Relaxed point defects in Al2CTe (I-42d)

Each is one defect in a periodic cell, named by the atoms that it adds and removes. Nearby atoms may have rearranged, and its site needn't be the most stable one. Unless it was free, the lattice is the bulk crystal's, which may come from another functional.

One C vacancy (Al24C11Te12, charge +2), loosely relaxed in r2SCAN:
47
Lattice="2.7266 -8.1797 -5.0214 2.7266 8.1797 -5.0214 8.1797 -2.7266 5.0214" pbc="T T T"
Te 8.184 -0.053 -7.488
C 5.431 2.782 -7.474
C 5.469 -2.798 -7.436
Al 4.073 -3.519 -6.214
Al 6.82 -2.019 -6.204
Al 4.099 2.02 -6.223
Te 5.418 -5.523 -4.993
C 8.196 -2.743 -4.986
Te 5.483 0.012 -5.015
Te 10.956 -0.045 -5.006
C 2.73 2.759 -5.017
Te 5.374 5.525 -5.022
Al 3.497 -1.373 -3.82
Al 8.918 -1.364 -3.75
Al 7.454 1.369 -3.757
Al 7.45 -4.091 -3.737
Al 3.465 4.085 -3.742
Al 3.549 -6.763 -3.566
Al 12.783 -4.183 -3.528
C 2.78 0.023 -2.594
C 8.181 -5.475 -2.515
Te 5.45 -2.722 -2.528
C 8.203 0.014 -2.509
Te 5.469 2.75 -2.508
Te 10.906 -2.693 -2.437
Al 1.422 -0.824 -1.484
Al 6.815 -6.188 -1.266
Al 6.831 -0.733 -1.274
Al 4.104 0.749 -1.291
Al 4.107 -4.68 -1.239
Al 9.532 -4.749 -1.246
Al 9.549 0.75 -1.242
Al 6.806 4.723 -1.25
C 5.452 -5.466 -0.015
C 10.894 -5.471 0.002
Te 8.187 -2.722 0.002
C 5.461 0.016 -0.04
Te 8.216 2.775 0.016
Al 6.168 -4.078 1.199
Al 10.189 -1.356 1.201
Al 4.686 -1.336 1.181
Al 6.169 1.366 1.234
Al 10.176 -6.817 1.256
Te 8.128 -5.454 2.444
C 5.381 -2.734 2.435
Te 8.211 0.005 2.441
Al 6.738 -1.878 3.545

One C vacancy (Al24C11Te12, charge +1, atomic moments summing to 0.5 μB), loosely relaxed in r2SCAN:
47
Lattice="2.7266 -8.1797 -5.0214 2.7266 8.1797 -5.0214 8.1797 -2.7266 5.0214" pbc="T T T"
Al 4.757 -1.281 -8.466
C 5.426 2.764 -7.456
C 5.485 -2.776 -7.407
Te 8.243 -0.069 -7.442
Al 4.094 -3.524 -6.211
Al 6.851 -2.032 -6.184
Al 4.075 2.048 -6.211
C 8.166 2.697 -5.051
Te 5.343 -5.583 -4.954
C 8.215 -2.763 -4.964
Te 5.478 0.013 -5.037
C 2.722 2.803 -5.007
Al 3.478 -1.371 -3.822
Al 7.434 1.369 -3.758
Al 7.433 -4.109 -3.731
Al 8.94 -1.365 -3.738
Al 3.47 4.136 -3.739
Al 3.425 -6.927 -3.477
C 2.759 0.032 -2.619
C 8.179 -5.485 -2.508
Te 5.44 -2.723 -2.512
C 8.201 0.025 -2.51
Te 5.462 2.763 -2.496
Te 10.866 -2.69 -2.382
Al 1.266 -0.702 -1.562
Al 6.826 -6.222 -1.254
Al 6.824 -0.72 -1.285
Al 4.067 0.754 -1.294
Al 9.531 -4.762 -1.237
Al 4.087 -4.684 -1.239
Al 9.539 0.793 -1.24
Al 6.842 4.729 -1.244
Te 2.602 -2.589 -0.077
C 5.455 0.032 -0.054
Te 8.291 -8.32 -0.038
C 10.899 -5.489 0.005
Te 8.162 -2.722 -0.014
Te 8.298 2.855 0.062
Al 10.187 -6.864 1.242
Al 6.156 -4.1 1.183
Al 4.689 -1.343 1.169
Al 10.184 -1.326 1.189
Al 6.189 1.381 1.216
Te 8.143 -5.505 2.393
C 5.387 -2.746 2.401
Te 8.209 0.047 2.428
Al 6.881 -2.03 3.472

One Te vacancy (Al24C12Te11, charge +2), loosely relaxed in r2SCAN:
47
Lattice="2.7266 -8.1797 -5.0214 2.7266 8.1797 -5.0214 8.1797 -2.7266 5.0214" pbc="T T T"
C 5.461 -2.734 -7.484
C 5.454 2.726 -7.509
Te 8.04 0.007 -7.401
Al 6.966 -2.203 -6.353
Al 3.968 2.186 -6.37
Al 4.099 -3.507 -6.243
Te 5.462 -5.494 -4.998
C 8.255 -2.802 -5.014
Te 10.908 -0.022 -5.036
Al 7.458 -4.139 -3.772
Al 8.957 -1.375 -3.779
Al 3.461 4.112 -3.77
Al 3.451 -6.829 -3.749
Al 12.935 -4.082 -3.742
Al 3.261 -1.494 -3.672
Al 7.637 1.515 -3.712
Te 5.457 -2.608 -2.66
C 8.157 0.005 -2.564
Te 5.442 2.596 -2.644
C 8.184 -5.472 -2.51
C 2.723 0.004 -2.549
Te 11.036 -2.742 -2.39
Al 6.83 -6.179 -1.261
Al 4.086 -4.654 -1.269
Al 9.529 -4.73 -1.257
Al 1.36 -0.73 -1.26
Al 6.775 -0.71 -1.277
Al 4.083 0.718 -1.265
Al 9.49 0.778 -1.265
Al 6.894 4.641 -1.277
Te 8.173 -2.697 -0.061
C 10.881 -5.494 -0.009
C 5.482 -5.38 -0.044
Te 2.723 -2.704 -0.003
C 0.011 -0.005 0.003
C 5.423 -0.005 0.014
C 10.87 0.035 0
Te 8.185 2.717 0.028
Al 10.126 -6.859 1.246
Al 6.23 -4.008 1.215
Al 10.141 -1.363 1.227
Al 4.69 -1.354 1.287
Al 6.189 1.34 1.265
Te 8.168 -5.443 2.492
C 5.466 -2.716 2.505
Te 8.183 -0.016 2.508
Al 6.839 -1.997 3.759

One Te vacancy (Al24C12Te11, charge +1, atomic moments summing to 0.2 μB), loosely relaxed in r2SCAN:
47
Lattice="2.7266 -8.1797 -5.0214 2.7266 8.1797 -5.0214 8.1797 -2.7266 5.0214" pbc="T T T"
C 5.456 -2.71 -7.493
Te 8.109 0.004 -7.456
C 5.457 2.701 -7.515
Al 4.093 -3.479 -6.256
Al 6.879 -2.073 -6.272
Al 4.029 2.087 -6.301
Te 5.45 -5.461 -5.019
C 8.22 -2.771 -5.011
Te 10.895 -0.012 -5.041
Al 3.465 -6.831 -3.767
Al 7.452 -4.114 -3.761
Al 12.918 -4.08 -3.758
Al 8.942 -1.378 -3.77
Al 7.551 1.441 -3.766
Al 3.356 -1.45 -3.72
Al 3.461 4.113 -3.749
Te 5.457 -2.651 -2.589
C 8.153 -0.002 -2.555
Te 5.462 2.638 -2.605
C 8.187 -5.466 -2.515
C 2.745 0.002 -2.544
Te 10.99 -2.741 -2.437
Al 6.827 -6.19 -1.27
Al 4.087 -4.686 -1.271
Al 9.538 -4.729 -1.256
Al 1.375 -0.741 -1.269
Al 6.793 -0.723 -1.264
Al 4.089 0.731 -1.257
Al 9.518 0.758 -1.28
Al 6.842 4.677 -1.284
C 10.887 -5.488 0.001
C 5.472 -5.415 -0.043
Te 2.719 -2.72 -0.008
Te 8.183 -2.71 -0.046
C 0.013 -0.006 -0.016
C 5.432 -0.008 0.011
C 10.886 0.028 0.008
Te 8.183 2.722 0.001
Al 6.21 -4.045 1.226
Al 10.161 -1.357 1.244
Al 10.137 -6.853 1.266
Al 4.687 -1.36 1.27
Al 6.195 1.345 1.26
Te 8.17 -5.444 2.488
C 5.452 -2.723 2.498
Te 8.194 -0.006 2.517
Al 6.824 -1.995 3.755

One Al vacancy (Al23C12Te12, charge -3), relaxed in r2SCAN:
47
Lattice="2.7266 -8.1797 -5.0214 2.7266 8.1797 -5.0214 8.1797 -2.7266 5.0214" pbc="T T T"
Al 4.834 -1.274 -8.787
C 5.478 -2.699 -7.521
C 5.353 2.971 -7.319
Al 4.165 -3.497 -6.251
Al 6.882 -1.947 -6.301
Al 4.081 2.102 -6.237
C 2.76 -2.756 -5.036
C 8.205 -2.727 -5.012
Te 5.462 0.015 -5.043
Te 5.408 -5.483 -4.903
Al 2.082 -4.191 -3.784
Al 7.425 -4.128 -3.813
Al 3.488 -1.381 -3.776
Al 8.957 -1.365 -3.76
Al 7.446 1.357 -3.778
Al 3.462 4.132 -3.771
Te 5.407 -8.141 -2.592
C 8.136 5.432 -2.557
C 8.172 -5.467 -2.503
Te 5.473 -2.723 -2.502
Te 10.936 -2.71 -2.486
C 2.735 -0.013 -2.537
C 8.181 0.002 -2.509
Te 5.449 2.714 -2.532
Al 6.795 -6.264 -1.27
Al 9.567 -4.745 -1.265
Al 1.339 -0.804 -1.33
Al 6.799 -0.727 -1.261
Al 9.538 0.79 -1.257
Al 6.824 4.711 -1.257
Al 4.07 -4.698 -1.196
Al 4.031 0.766 -1.208
C 10.829 5.21 -0.218
Te 8.23 -8.239 -0.014
C 5.467 -5.468 -0.004
Te 2.733 -2.681 0.035
Te 8.179 -2.732 -0.009
C 5.432 -0.011 0.001
C 10.858 0.025 0.041
Te 8.153 2.726 0.054
Al 6.183 1.356 1.243
Al 6.185 -4.108 1.258
Al 10.146 -1.353 1.276
Al 4.651 -1.322 1.315
Te 8.169 -5.514 2.379
Te 8.166 -0.015 2.536
Al 6.81 -2.112 3.729

One Al vacancy (Al23C12Te12, charge -2, atomic moments summing to 0.5 μB), loosely relaxed in r2SCAN:
47
Lattice="2.7266 -8.1797 -5.0214 2.7266 8.1797 -5.0214 8.1797 -2.7266 5.0214" pbc="T T T"
Al 4.823 -1.292 -8.8
C 5.479 -2.702 -7.527
C 5.324 3.032 -7.27
Al 4.162 -3.485 -6.253
Al 6.89 -1.958 -6.317
Al 4.046 2.035 -6.189
C 2.755 -2.729 -5.043
C 8.208 -2.725 -5.018
Te 5.472 0.012 -5.048
Te 5.375 -5.468 -4.903
Al 7.423 -4.131 -3.828
Al 3.479 -1.362 -3.773
Al 8.948 -1.37 -3.758
Al 7.446 1.357 -3.764
Al 3.454 4.112 -3.758
Te 5.411 -8.156 -2.611
C 8.179 -5.462 -2.518
Te 5.479 -2.709 -2.508
Te 10.953 -2.705 -2.496
C 2.736 -0.004 -2.523
C 8.18 -0.005 -2.506
Te 5.442 2.716 -2.5
Al 6.814 -6.273 -1.293
Al 9.562 -4.728 -1.278
Al 1.348 -0.772 -1.312
Al 6.798 -0.726 -1.256
Al 6.828 4.711 -1.265
Al 4.15 -4.679 -1.187
Al 4.026 0.77 -1.192
Al 9.525 0.769 -1.241
C 10.826 5.224 -0.21
Te 8.213 -8.236 -0.041
C 5.498 -5.491 0.001
Te 2.72 -2.721 -0.002
Te 8.176 -2.732 -0.016
C 5.432 -0.013 0.002
Te 8.15 2.728 0.035
C 10.845 0.012 0.055
Al 10.209 -6.872 1.192
Al 6.211 -4.116 1.25
Al 6.191 1.352 1.242
Al 10.128 -1.356 1.296
Al 4.666 -1.34 1.297
Te 8.192 -5.523 2.429
C 5.424 -2.761 2.453
Te 8.169 -0.011 2.547
Al 6.818 -2.11 3.716

One interstitial C atom (Al24C13Te12, charge +2), loosely relaxed in r2SCAN:
49
Lattice="2.7266 -8.1797 -5.0214 2.7266 8.1797 -5.0214 8.1797 -2.7266 5.0214" pbc="T T T"
Te 8.122 -0.05 -7.556
C 5.437 2.68 -7.568
C 5.413 -2.753 -6.939
Al 4.089 1.864 -6.402
Al 3.902 -3.684 -5.93
Al 6.96 -1.822 -5.944
Te 5.501 -5.521 -4.972
Te 5.393 0.009 -4.969
Te 10.88 -0.019 -5.036
C 8.15 2.709 -5.046
C 8.278 -2.774 -4.937
Al 12.681 -3.957 -4.206
Al 3.663 3.911 -4.185
Al 3.429 -6.833 -3.811
Al 7.442 1.363 -3.776
Al 7.472 -4.107 -3.717
Al 3.422 -1.39 -3.727
Al 8.986 -1.387 -3.712
C 2.723 5.439 -3.198
C 2.724 0.028 -2.556
C 8.155 -5.501 -2.492
Te 10.94 -2.865 -2.531
Te 5.446 -2.756 -2.537
C 8.151 -0.026 -2.546
Te 10.838 2.738 -2.489
Te 5.413 2.767 -2.549
Al 1.338 -0.683 -1.361
Al 6.784 -6.227 -1.251
Al 4.088 -4.772 -1.312
Al 6.798 -0.755 -1.281
Al 4.089 0.737 -1.308
Al 9.524 0.688 -1.335
Al 6.811 4.754 -1.31
Al 9.493 -4.773 -1.224
Te 2.748 -2.676 -0.15
C 10.889 -0.132 -0.171
Te 8.092 2.656 -0.13
Te 8.167 -2.727 -0.035
C 5.435 0.009 -0.038
C 10.776 -5.468 0.119
Al 6.155 -4.081 1.202
Al 10.169 -1.388 1.186
Al 4.693 -1.35 1.205
Al 6.146 1.36 1.242
Al 10.056 -6.848 1.336
C 5.427 -2.7 2.442
Te 8.217 0.064 2.427
Al 6.791 -1.884 3.624
C 8.17 -2.614 4.851

One interstitial C atom (Al24C13Te12, charge +4), loosely relaxed in r2SCAN:
49
Lattice="2.7266 -8.1797 -5.0214 2.7266 8.1797 -5.0214 8.1797 -2.7266 5.0214" pbc="T T T"
Te 8.115 -0.033 -7.583
C 5.439 -2.73 -6.953
Al 4.147 1.833 -6.416
Al 3.949 -3.548 -5.867
Al 6.969 -1.781 -5.941
Te 5.477 -5.509 -5.026
C 8.134 2.701 -5.048
C 8.272 -2.775 -4.938
Te 5.4 0.015 -4.945
Al 12.743 -3.925 -4.221
Al 3.724 3.896 -4.169
Al 3.43 -6.782 -3.844
Al 8.606 -6.835 -3.767
Al 7.484 1.335 -3.78
Al 7.434 -4.076 -3.715
Al 3.42 -1.386 -3.711
Al 9.015 -1.404 -3.724
C 2.803 5.48 -3.21
C 2.72 -5.485 -2.561
Te 10.96 -2.9 -2.568
C 8.184 -0.059 -2.555
C 2.72 0.031 -2.55
C 8.115 5.431 -2.571
C 8.114 -5.474 -2.481
Te 5.433 -2.751 -2.526
Te 5.493 2.723 -2.494
Te 10.77 2.738 -2.456
Al 1.317 -0.677 -1.399
Al 9.589 0.572 -1.354
Al 6.677 4.841 -1.384
Al 4.09 -4.779 -1.319
Al 6.81 -0.775 -1.289
Al 4.075 0.721 -1.307
Al 6.748 -6.217 -1.25
Al 9.468 -4.751 -1.207
Te 2.738 -2.68 -0.182
C 10.971 -0.16 -0.169
Te 8.172 -8.161 -0.041
Te 8.156 -2.703 0.015
C 5.408 -0.037 -0.037
C 10.742 -5.44 0.149
Te 8.214 2.298 0.154
Al 6.139 -4.115 1.198
Al 4.628 -1.397 1.192
Al 10.226 -1.411 1.157
Al 10.051 -6.833 1.354
Te 8.338 0.313 2.307
Al 6.677 -1.909 3.65
C 8.163 -2.539 4.779

One interstitial C atom (Al24C13Te12, charge -2), loosely relaxed in r2SCAN:
49
Lattice="2.7266 -8.1797 -5.0214 2.7266 8.1797 -5.0214 8.1797 -2.7266 5.0214" pbc="T T T"
C 5.458 -2.712 -7.517
Al 4.099 -3.485 -6.296
Al 6.846 -1.974 -6.293
Al 4.072 2.061 -6.241
Te 5.509 0.038 -5.095
Te 5.46 -5.454 -5.021
C 8.18 -2.715 -5.005
C 8.183 2.731 -5.002
C 13.308 -2.309 -4.496
Al 3.555 -1.365 -3.9
Al 7.459 -4.103 -3.769
Al 12.893 -4.087 -3.751
Al 3.45 4.161 -3.793
Al 8.942 -1.353 -3.746
Al 7.449 1.376 -3.749
Al 3.462 -6.572 -3.502
C 2.855 -0.002 -2.672
Te 5.468 -8.171 -2.572
C 8.166 -5.472 -2.507
Te 5.483 -2.724 -2.54
C 8.177 0.012 -2.503
Te 5.439 2.74 -2.511
C 8.145 5.434 -2.496
C 2.69 -5.252 -2.358
Te 10.827 -2.712 -2.402
Al 1.517 -0.925 -1.594
Al 6.825 -0.741 -1.257
Al 4.087 0.716 -1.266
Al 9.534 0.77 -1.254
Al 6.817 -6.208 -1.21
Al 9.505 -4.72 -1.227
Al 6.816 4.723 -1.218
Al 4.096 -4.626 -1.14
C 10.975 4.866 -0.417
Te 8.191 -8.229 -0.065
C 10.916 -5.478 -0.04
Te 2.757 -2.697 0.002
Te 8.131 -2.735 0.038
C 5.46 -0.012 -0.01
C 10.886 0.052 0.007
Te 8.161 2.727 0.039
Al 10.156 -6.835 1.209
Al 10.192 -1.363 1.202
Al 6.169 -4.093 1.288
Al 4.734 -1.359 1.277
Al 6.19 1.345 1.271
Te 8.171 -5.56 2.374
Te 8.196 -0.082 2.537
Al 6.862 -2.119 3.744

One interstitial C atom (Al24C13Te12, charge +1, atomic moments summing to 0.5 μB), loosely relaxed in r2SCAN:
49
Lattice="2.7266 -8.1797 -5.0214 2.7266 8.1797 -5.0214 8.1797 -2.7266 5.0214" pbc="T T T"
C 5.441 2.66 -7.569
Te 8.1 -0.096 -7.545
C 5.375 -2.733 -6.921
Al 4.095 1.851 -6.386
Al 3.884 -3.556 -5.933
Al 6.933 -1.938 -5.95
C 8.154 2.695 -5.054
Te 5.465 -5.484 -4.989
Te 5.416 -0.005 -4.965
Te 10.879 -0.024 -5.017
C 8.318 -2.788 -4.929
Al 12.701 -4.052 -4.192
Al 3.689 3.993 -4.215
Al 3.427 -6.857 -3.817
Al 7.432 1.356 -3.772
Al 7.494 -4.125 -3.729
Al 3.41 -1.375 -3.7
Al 9.002 -1.408 -3.7
C 2.781 5.423 -3.218
Te 5.487 -2.766 -2.575
Te 5.42 2.807 -2.592
C 8.153 -5.513 -2.482
Te 10.958 -2.886 -2.528
C 8.157 -0.036 -2.548
C 2.715 0.061 -2.547
Te 10.81 2.747 -2.471
Al 1.334 -0.676 -1.354
Al 6.776 -6.259 -1.264
Al 4.108 -4.779 -1.337
Al 6.788 -0.747 -1.289
Al 9.515 0.692 -1.32
Al 4.085 0.779 -1.306
Al 6.823 4.743 -1.317
Al 9.475 -4.759 -1.203
Te 2.816 -2.676 -0.246
C 10.908 -0.104 -0.17
Te 8.037 2.656 -0.145
Te 8.164 -2.709 -0.023
C 5.425 0.016 -0.046
C 10.726 -5.45 0.175
Al 6.149 -4.088 1.196
Al 4.678 -1.351 1.188
Al 10.178 -1.336 1.199
Al 6.151 1.349 1.248
Al 10.043 -6.846 1.373
C 5.429 -2.698 2.429
Te 8.22 0.087 2.468
Al 6.793 -1.89 3.625
C 8.145 -2.647 4.861

One interstitial C atom (Al24C13Te12, charge -1, atomic moments summing to 0.5 μB), loosely relaxed in r2SCAN:
49
Lattice="2.7266 -8.1797 -5.0214 2.7266 8.1797 -5.0214 8.1797 -2.7266 5.0214" pbc="T T T"
C 5.47 -2.723 -7.508
C 5.421 2.911 -7.385
Al 4.105 -3.488 -6.283
Al 6.84 -1.984 -6.27
Al 4.072 2.057 -6.239
Te 5.496 0.036 -5.089
Te 5.435 -5.479 -5.013
C 8.186 -2.722 -5.005
C 8.18 2.736 -5.005
C 13.313 -2.285 -4.531
Al 3.553 -1.377 -3.871
Al 7.457 -4.103 -3.768
Al 8.934 -1.345 -3.756
Al 3.458 4.137 -3.78
Al 12.908 -4.08 -3.7
Al 7.452 1.378 -3.75
Al 3.481 -6.613 -3.46
C 2.826 -0.02 -2.637
Te 5.468 -8.193 -2.535
C 8.173 -5.468 -2.509
Te 5.486 -2.728 -2.538
C 8.175 0.011 -2.501
Te 5.441 2.741 -2.506
C 8.141 5.446 -2.515
Te 10.845 -2.698 -2.446
Al 1.485 -0.978 -1.596
Al 9.533 -4.724 -1.25
Al 6.823 -0.737 -1.254
Al 4.086 0.714 -1.27
Al 6.817 -6.194 -1.217
Al 4.101 -4.624 -1.154
Al 9.531 0.752 -1.243
Al 6.817 4.726 -1.231
Te 8.175 -8.203 -0.078
C 10.922 -5.477 -0.033
Te 2.746 -2.699 0.019
Te 8.163 -2.743 0.019
C 5.457 -0.003 -0.008
C 10.887 0.035 0.018
Te 8.182 2.741 0.026
Al 10.161 -6.843 1.208
Al 10.182 -1.368 1.225
Al 6.171 -4.085 1.272
Al 4.718 -1.356 1.257
Al 6.196 1.358 1.26
Te 8.151 -5.575 2.368
Te 8.203 -0.055 2.532
Al 6.852 -2.053 3.695
C 8.247 -3.248 4.585

One interstitial Te atom (Al24C12Te13, charge -2), loosely relaxed in r2SCAN:
49
Lattice="2.7266 -8.1797 -5.0214 2.7266 8.1797 -5.0214 8.1797 -2.7266 5.0214" pbc="T T T"
Al 4.975 -1.131 -8.52
C 5.639 -2.558 -7.328
Al 4.139 -3.34 -6.259
Al 4.159 2.122 -6.155
Al 6.968 -1.929 -6.086
C 2.8 -8.15 -4.965
Te 5.483 -5.445 -5.008
C 8.304 -2.829 -4.978
C 2.78 -2.717 -4.963
Te 5.422 5.472 -5.025
Te 5.529 0.062 -4.909
Al 9.12 -1.522 -3.796
Al 7.615 1.276 -3.768
Al 3.146 4.256 -3.753
Al 3.519 -6.744 -3.733
Te 11.253 -5.583 -3.661
Al 2.045 -4.058 -3.723
Al 7.494 -4.147 -3.748
Al 3.491 -1.353 -3.725
Te 5.054 2.898 -2.743
C 8.296 -0.248 -2.631
Te 5.522 -8.17 -2.476
C 8.211 -5.501 -2.512
C 2.776 -5.41 -2.459
Te 5.509 -2.742 -2.503
C 2.746 0.013 -2.513
Te 11.078 -2.568 -2.344
Al 9.7 -4.777 -1.353
Al 9.628 0.553 -1.396
Al 6.69 4.705 -1.434
Al 6.855 -6.192 -1.259
Al 6.909 -0.791 -1.274
Al 4.133 0.785 -1.308
Te 7.68 2.318 -1.344
Al 4.155 -4.699 -1.225
Al 1.41 -0.7 -1.233
C 5.481 -0.035 -0.062
Te 8.249 -8.197 -0.009
C 5.502 -5.489 -0.019
Te 8.205 -2.804 -0.007
C 10.859 0.038 0.018
Al 4.736 -1.384 1.202
Al 6.174 -4.189 1.331
Al 10.156 -1.357 1.264
Al 6.2 1.269 1.259
Te 8.253 -5.481 2.537
C 5.427 -2.734 2.478
Te 8.143 -0.259 2.638
Al 6.799 -2.121 3.813

One interstitial Te atom (Al24C12Te13, charge -1, atomic moments summing to 0.2 μB), loosely relaxed in r2SCAN:
49
Lattice="2.7266 -8.1797 -5.0214 2.7266 8.1797 -5.0214 8.1797 -2.7266 5.0214" pbc="T T T"
Al 5.237 -1.008 -8.465
C 5.691 -2.672 -7.316
Al 4.121 2.042 -6.252
Al 4.215 -3.454 -6.145
Al 6.94 -1.919 -6.059
C 2.855 -8.066 -5.02
Te 5.579 -5.475 -5.014
C 2.772 -2.742 -4.996
Te 5.466 0.031 -4.993
Te 5.383 5.458 -5.033
C 8.278 -2.756 -4.948
Al 3.531 -6.691 -3.76
Al 3.49 -1.366 -3.765
Al 9.003 -1.397 -3.758
Al 7.47 1.338 -3.771
Al 3.305 4.165 -3.808
Al 7.544 -4.129 -3.746
Te 5.265 2.781 -2.754
Te 5.483 -2.769 -2.554
C 8.161 -0.1 -2.576
C 2.731 -0.018 -2.552
Te 5.508 -8.171 -2.475
C 8.254 -5.507 -2.527
C 2.753 -5.394 -2.486
Te 11.007 -2.601 -2.508
Te 10.868 2.715 -2.457
C 8.164 5.421 -2.525
Al 9.691 -4.761 -1.353
Al 6.699 4.789 -1.378
Al 6.822 -0.832 -1.27
Al 1.39 -0.694 -1.273
Al 9.558 0.575 -1.34
Al 4.105 0.697 -1.325
Al 6.878 -6.176 -1.241
Al 4.124 -4.702 -1.232
Te 7.478 2.385 -0.759
Te 8.214 -8.183 -0.005
C 5.481 -5.472 -0.006
Te 8.221 -2.792 -0.034
C 5.388 -0.132 -0.049
C 10.889 -0.027 -0.018
Al 4.67 -1.441 1.229
Al 10.16 -1.378 1.238
Al 6.095 1.22 1.235
Al 10.164 -6.792 1.281
Al 6.208 -4.114 1.259
Te 9.048 2.589 1.287
Te 8.142 -0.174 2.564
Al 6.828 -2.074 3.786

One interstitial Al atom (Al25C12Te12, charge +3), loosely relaxed in r2SCAN:
49
Lattice="2.7266 -8.1797 -5.0214 2.7266 8.1797 -5.0214 8.1797 -2.7266 5.0214" pbc="T T T"
C 5.402 -2.846 -7.65
Te 8.151 -0.016 -7.558
C 5.432 2.749 -7.519
Al 6.765 -1.969 -6.311
Al 4.081 2.019 -6.266
Al 4.105 -3.464 -6.099
C 8.133 -2.722 -5.076
Te 5.459 -5.455 -5.004
C 2.706 -2.698 -4.981
Te 5.404 0.016 -5.041
C 2.686 2.867 -4.905
Al 7.493 1.34 -3.852
Al 3.443 -6.785 -3.755
Al 8.85 -6.786 -3.763
Al 7.437 -4.066 -3.77
Al 12.895 -3.99 -3.762
Al 8.907 -1.368 -3.831
Al 3.966 4.113 -3.782
Al 3.474 -1.369 -3.725
C 8.179 -0.02 -2.573
C 8.183 -5.421 -2.515
Te 5.492 -2.712 -2.514
Te 10.89 -2.711 -2.488
C 2.737 -0.007 -2.481
Te 5.577 2.646 -2.465
Al 9.568 0.751 -1.437
Al 6.717 4.851 -1.372
Al 6.826 -6.178 -1.279
Al 4.132 -4.725 -1.306
Al 1.341 -0.708 -1.257
Al 6.832 -0.726 -1.274
Al 9.537 -4.702 -1.236
Al 4.084 0.722 -1.228
Te 2.849 -2.643 -0.111
Te 8.109 2.77 -0.097
C 10.903 -10.877 -0.006
Te 8.181 -8.173 -0.021
C 5.472 -5.444 -0.036
Te 8.192 -2.678 -0.003
C 5.479 0.02 -0.007
Al 6.187 -4.083 1.22
Al 10.153 -6.802 1.273
Al 10.174 -1.438 1.283
Al 4.754 -1.324 1.255
Al 9.736 1.367 1.256
Te 8.182 -5.428 2.491
C 5.45 -2.724 2.485
Te 8.096 0.002 2.622
Al 6.718 -2.081 3.846

C in place of one Te atom (Al24C13Te11, charge -2), relaxed in r2SCAN:
48
Lattice="2.7266 -8.1797 -5.0214 2.7266 8.1797 -5.0214 8.1797 -2.7266 5.0214" pbc="T T T"
C 5.446 -2.627 -7.498
Te 8.175 -0.006 -7.527
C 5.466 2.638 -7.498
Al 4.103 -3.425 -6.296
Al 6.503 -1.566 -5.997
Al 4.4 1.594 -5.999
Te 5.463 -5.44 -5.021
C 2.832 -2.652 -4.998
C 8.077 -2.629 -5.012
C 5.454 0.004 -5.02
C 8.082 2.603 -5.029
C 2.806 2.67 -5.027
Al 3.889 -1.052 -4.052
Al 7.027 1.041 -4.047
Al 3.488 -6.833 -3.787
Al 12.881 -4.075 -3.792
Al 2.098 -4.057 -3.714
Al 7.44 -4.039 -3.735
Al 8.908 -1.359 -3.743
Al 3.447 4.117 -3.721
C 2.831 0.006 -2.582
C 8.105 -0.012 -2.556
C 8.185 -5.446 -2.493
Te 5.452 -2.724 -2.52
Te 10.92 -2.727 -2.489
Te 5.44 2.746 -2.54
C 8.136 5.425 -2.52
Al 6.791 -6.216 -1.257
Al 4.091 -4.755 -1.283
Al 6.819 -0.766 -1.25
Al 1.428 -0.744 -1.348
Al 9.588 0.65 -1.317
Al 4.119 0.766 -1.279
Al 6.692 4.787 -1.265
Al 9.585 -4.713 -1.232
C 0.034 -0.015 -0.06
Te 8.167 2.73 -0.066
Te 8.223 -8.177 0.022
Te 2.717 -2.734 -0.026
C 5.455 0.003 0.002
Te 8.152 -2.761 0.069
Al 4.694 -1.372 1.242
Al 6.199 1.384 1.25
Al 6.079 -4.217 1.275
Al 10.209 -1.361 1.257
Te 8.186 -5.489 2.482
Te 8.183 -0.004 2.499
Al 6.802 -2.011 3.743

C in place of one Te atom (Al24C13Te11, charge -1, atomic moments summing to 0.5 μB), loosely relaxed in r2SCAN:
48
Lattice="2.7266 -8.1797 -5.0214 2.7266 8.1797 -5.0214 8.1797 -2.7266 5.0214" pbc="T T T"
C 5.468 -2.637 -7.461
Te 8.154 -0.003 -7.489
C 5.455 2.639 -7.474
Al 4.099 -3.45 -6.285
Al 6.567 -1.664 -5.975
Al 4.329 1.699 -5.984
Te 5.461 -5.456 -5.034
C 2.807 -2.681 -5.002
C 8.104 -2.661 -5
C 5.457 0.006 -5.018
C 8.106 2.639 -5.043
C 2.783 2.703 -5.02
Al 3.788 -1.114 -4.073
Al 7.117 1.106 -4.068
Al 3.478 -6.838 -3.768
Al 12.911 -4.077 -3.77
Al 2.065 -4.074 -3.709
Al 7.44 -4.062 -3.738
Al 8.925 -1.364 -3.741
Al 3.454 4.122 -3.712
Te 5.461 -2.684 -2.56
C 2.823 0.001 -2.615
C 8.108 0.005 -2.579
Te 5.438 2.702 -2.554
C 8.184 -5.451 -2.497
Te 10.949 -2.743 -2.454
C 8.144 5.427 -2.515
Al 1.424 -0.74 -1.351
Al 6.802 -6.208 -1.257
Al 4.095 -4.729 -1.288
Al 6.815 -0.744 -1.262
Al 4.107 0.745 -1.288
Al 9.575 0.689 -1.32
Al 6.719 4.764 -1.268
Al 9.569 -4.732 -1.23
Te 8.213 -8.188 0.004
Te 8.144 -2.758 0.011
Te 2.717 -2.717 -0.035
C 0.041 -0.019 -0.048
C 5.444 0 0.001
Te 8.167 2.733 -0.032
Al 10.181 -1.349 1.247
Al 6.099 -4.187 1.268
Al 4.697 -1.374 1.253
Al 6.19 1.372 1.252
Te 8.192 -5.473 2.481
Te 8.185 0.001 2.501
Al 6.814 -2.019 3.747
